Relaxed structures: Ge/Si0.96875Sn0.03125 on Si0.3125Ge0.6875(001)

Each layer is strained to the substrate's lattice, and an alloy is one quasirandom cell.

Bulk Si0.96875Sn0.03125, strained in its (001) plane (Si0.96875Sn0.03125), relaxed in r2SCAN+rVV10:
{"group": "P-4m2", "cell": {"a": 7.894, "c": 10.751}, "sites": [["Si", "1a", 0, 0, 0], ["Si", "1b", 0.5, 0.5, 0], ["Si", "1d", 0, 0, 0.5], ["Si", "2g", 0, 0.5, 0.4996], ["Si", "2g", 0, 0.5, 0.9996], ["Si", "4j", 0, 0.2476, 0.1224], ["Si", "4j", 0, 0.2495, 0.6249], ["Si", "4k", 0.2353, 0.5, 0.3661], ["Si", "4k", 0.2502, 0.5, 0.875], ["Si", "8l", 0.2475, 0.2479, 0.2474], ["Sn", "1c", 0.5, 0.5, 0.5]]}

A superlattice of the two layers (48 Ge, 47 Si and 1 Sn atoms), relaxed in r2SCAN:
96
Lattice="7.8941 0 0 0 7.8941 0 0 0 33.234" pbc="T T T"
Ge 3.949 0 0.67
Ge 7.892 0 0.67
Ge 3.952 3.947 0.681
Ge 7.889 3.947 0.681
Ge 1.974 0 2.107
Ge 5.921 0 2.11
Ge 1.974 3.947 2.111
Ge 5.921 3.947 2.119
Ge 1.974 1.972 3.54
Ge 5.921 1.972 3.543
Ge 1.974 5.922 3.54
Ge 5.921 5.923 3.543
Ge 0.001 1.973 4.973
Ge 3.947 1.973 4.973
Ge 0.001 5.922 4.973
Ge 3.947 5.922 4.973
Ge 0 0 6.405
Ge 3.947 0 6.405
Ge 0 3.947 6.403
Ge 3.947 3.947 6.403
Ge 1.974 0 7.835
Ge 5.921 0 7.835
Ge 1.974 3.947 7.835
Ge 5.921 3.947 7.835
Ge 1.974 1.973 9.266
Ge 5.921 1.973 9.267
Ge 1.974 5.921 9.265
Ge 5.921 5.921 9.267
Ge 0.001 1.973 10.698
Ge 3.946 1.973 10.698
Ge 0.001 5.921 10.698
Ge 3.946 5.921 10.698
Ge 0.001 0 12.131
Ge 3.946 0 12.131
Ge 0.002 3.947 12.127
Ge 3.945 3.947 12.127
Ge 1.974 0 13.566
Ge 5.921 0 13.56
Ge 1.974 3.947 13.561
Ge 5.921 3.947 13.551
Ge 1.974 1.976 14.995
Ge 5.921 1.979 14.983
Ge 1.974 5.919 14.995
Ge 5.921 5.915 14.983
Ge 3.954 1.979 16.424
Ge 7.888 1.979 16.424
Ge 3.954 5.915 16.424
Ge 7.888 5.915 16.424
Si 3.96 0 17.789
Si 7.882 0 17.789
Si 3.949 3.947 17.811
Si 7.892 3.947 17.811
Si 1.973 0 19.079
Si 5.921 0 19.138
Si 1.973 3.947 19.135
Si 5.921 3.947 19.144
Si 1.974 1.942 20.431
Si 1.974 5.952 20.431
Si 5.921 1.972 20.479
Si 5.921 5.922 20.479
Si 0.024 1.952 21.786
Si 3.923 1.952 21.786
Si 0.024 5.942 21.786
Si 3.923 5.942 21.786
Si 0.119 3.947 23.058
Si 3.828 3.947 23.058
Si 0.004 0 23.163
Si 3.943 0 23.163
Si 1.974 0 24.503
Si 5.921 0 24.509
Si 1.974 3.947 24.496
Sn 5.921 3.947 24.503
Si 1.974 1.969 25.843
Si 1.974 5.925 25.843
Si 5.921 1.855 25.947
Si 5.921 6.04 25.947
Si 0.022 1.95 27.22
Si 3.925 1.95 27.22
Si 0.022 5.944 27.22
Si 3.925 5.944 27.22
Si 0.001 3.947 28.526
Si 3.946 3.947 28.526
Si 0.031 0 28.574
Si 3.916 0 28.574
Si 1.974 0 29.924
Si 5.921 0 29.869
Si 1.974 3.947 29.866
Si 5.921 3.947 29.86
Si 1.974 1.986 31.221
Si 5.921 1.976 31.2
Si 1.974 5.908 31.221
Si 5.921 5.918 31.2
Si 3.952 1.98 32.535
Si 7.89 1.98 32.535
Si 3.952 5.915 32.535
Si 7.89 5.915 32.535
